Relaxed crystal structures

Bi6SeO12 (R-3), relaxed in r2SCAN:
{"group": "R-3", "cell": {"a": 10.412, "c": 9.186}, "sites": [["Bi", "18f", 0.0471, 0.2372, 0.6597], ["Se", "3a", 0, 0, 0], ["O", "18f", 0.0363, 0.161, 0.8894], ["O", "18f", 0.0399, 0.203, 0.3922]]}

Be4SeO7 (F-43m), relaxed in r2SCAN:
{"group": "F-43m", "cell": {"a": 7.396}, "sites": [["Se", "4a", 0, 0, 0], ["Be", "16e", 0.3714, 0.3714, 0.3714], ["O", "24f", 0.245, 0, 0], ["O", "4c", 0.25, 0.25, 0.25]]}

Al2SeO6 (P-31m), relaxed in r2SCAN:
{"group": "P-31m", "cell": {"a": 4.67, "c": 4.066}, "sites": [["Se", "1a", 0, 0, 0], ["Al", "2d", "1/3", "2/3", 0.5], ["O", "6k", 0.3244, 0, 0.2468]]}

BeSeO4 (I-4), relaxed in r2SCAN:
{"group": "I-4", "cell": {"a": 4.66, "c": 7.108}, "sites": [["Se", "2a", 0, 0, 0], ["Be", "2c", 0, 0.5, 0.25], ["O", "8g", 0.1546, 0.2494, 0.1276]]}

Be4SeO7 (P63mc), relaxed in r2SCAN:
{"group": "P6_3mc", "cell": {"a": 5.236, "c": 8.51}, "sites": [["Se", "2b", "1/3", "2/3", 0], ["Be", "2a", 0, 0, 0.0554], ["Be", "6c", 0.1674, 0.8326, 0.3139], ["O", "2a", 0, 0, 0.3669], ["O", "6c", 0.5039, 0.4961, 0.3786], ["O", "6c", 0.1708, 0.8292, 0.1217]]}

Be4SeO7 (P1), relaxed in r2SCAN:
{"group": "P1", "cell": {"a": 4.631, "b": 4.642, "c": 7.017, "alpha": 105.92, "beta": 79.31, "gamma": 120.07}, "sites": [["Se", "1a", 0.333, 0.797, 0.451], ["Be", "1a", 0.0303, 0.0652, 0.2784], ["Be", "1a", 0.3718, 0.9134, 0.9188], ["Be", "1a", 0.0384, 0.2806, -0.0161], ["Be", "1a", 0.7019, 0.592, -0.0326], ["O", "1a", 0.0283, -0.0483, 0.0374], ["O", "1a", 0.378, 0.591, -0.0511], ["O", "1a", 0.7099, 0.259, -0.0515], ["O", "1a", 0.0559, 0.4378, 0.3216], ["O", "1a", 0.7038, 0.822, 0.4031], ["O", "1a", 0.3423, 0.1043, 0.3738], ["O", "1a", 0.2158, 0.8138, 0.6844]]}

Be4SeO7 (P1), relaxed in r2SCAN:
{"group": "P1", "cell": {"a": 4.68, "b": 4.702, "c": 12.857, "alpha": 90.8, "beta": 89.84, "gamma": 120.37}, "sites": [["Se", "1a", 0.357, 0.636, 0.229], ["Se", "1a", 0.7275, 0.3772, 0.5397], ["Be", "1a", 0.0327, 0.9579, 0.1378], ["Be", "1a", 0.4026, 0.7095, 0.4622], ["Be", "1a", 0.3606, 0.9794, 0.9622], ["Be", "1a", 0.014, 0.312, 1.0105], ["Be", "1a", 0.6868, 0.6201, 0.9618], ["Be", "1a", 0.0123, 0.9752, 0.8038], ["Be", "1a", 0.3299, 0.6186, 0.835], ["Be", "1a", 0.6752, 0.297, 0.7813], ["O", "1a", 0.0767, 0.3243, 0.1577], ["O", "1a", 0.7258, 0.6914, 0.2084], ["O", "1a", 0.3488, 0.9631, 0.1921], ["O", "1a", 0.2476, 0.5304, 0.3489], ["O", "1a", 0.5136, 0.0917, 0.4506], ["O", "1a", 0.1197, 0.4828, 0.5452], ["O", "1a", 0.7288, 0.7106, 0.5014], ["O", "1a", 0.5548, 0.2431, 0.6518], ["O", "1a", 0.0127, 0.9552, 0.0121], ["O", "1a", 0.3428, 0.6246, 0.9725], ["O", "1a", 0.6827, 0.3001, 0.9958], ["O", "1a", 0.3404, 0.9734, 0.8277], ["O", "1a", 0.012, 0.2975, 0.7948], ["O", "1a", 0.69, 0.6381, 0.824]]}

Al2SeO6 (P321), relaxed in r2SCAN:
{"group": "P321", "cell": {"a": 8.017, "c": 4.314}, "sites": [["Al", "3e", 0.3586, 0, 0], ["Al", "3f", 0.6939, 0, 0.5], ["Se", "1a", 0, 0, 0], ["Se", "2d", "1/3", "2/3", 0.5133], ["O", "6g", 0.1171, 0.902, 0.7756], ["O", "6g", 0.4232, 0.542, 0.7414], ["O", "6g", 0.2306, 0.7793, 0.2835]]}
